Relaxed crystal structures

Li2MgSn3 (P-3m1), relaxed in r2SCAN:
{"group": "P-3m1", "cell": {"a": 4.929, "c": 6.175}, "sites": [["Mg", "1a", 0, 0, 0], ["Li", "2d", "1/3", "2/3", 0.6752], ["Sn", "1b", 0, 0, 0.5], ["Sn", "2d", "1/3", "2/3", 0.1805]]}

Li2MgPb3 (P4/mmm), relaxed in r2SCAN:
{"group": "P4/mmm", "cell": {"a": 3.589, "c": 10.936}, "sites": [["Mg", "1a", 0, 0, 0], ["Li", "2g", 0, 0, 0.3424], ["Pb", "2h", 0.5, 0.5, 0.176], ["Pb", "1d", 0.5, 0.5, 0.5]]}

Li2MgPb3 (P4/mmm), relaxed in r2SCAN:
{"group": "P4/mmm", "cell": {"a": 3.549, "c": 22.311}, "sites": [["Pb", "1c", 0.5, 0.5, 0], ["Mg", "2g", 0, 0, 0.0932], ["Pb", "2h", 0.5, 0.5, 0.1801], ["Li", "2g", 0, 0, 0.2637], ["Pb", "2h", 0.5, 0.5, 0.3417], ["Li", "2g", 0, 0, 0.4219], ["Pb", "1d", 0.5, 0.5, 0.5]]}

Li2MgPb3 (Cmmm), relaxed in r2SCAN:
{"group": "Cmmm", "cell": {"a": 5.147, "b": 15.156, "c": 3.628}, "sites": [["Mg", "2a", 0, 0, 0], ["Li", "4i", 0, 0.336, 0], ["Pb", "2c", 0.5, 0, 0.5], ["Pb", "4j", 0, 0.1708, 0.5]]}

Li2MgPb3 (P4/mmm), relaxed in PBEsol:
{"group": "P4/mmm", "cell": {"a": 3.557, "c": 10.887}, "sites": [["Mg", "1a", 0, 0, 0], ["Li", "2g", 0, 0, 0.3426], ["Pb", "2h", 0.5, 0.5, 0.1777], ["Pb", "1d", 0.5, 0.5, 0.5]]}
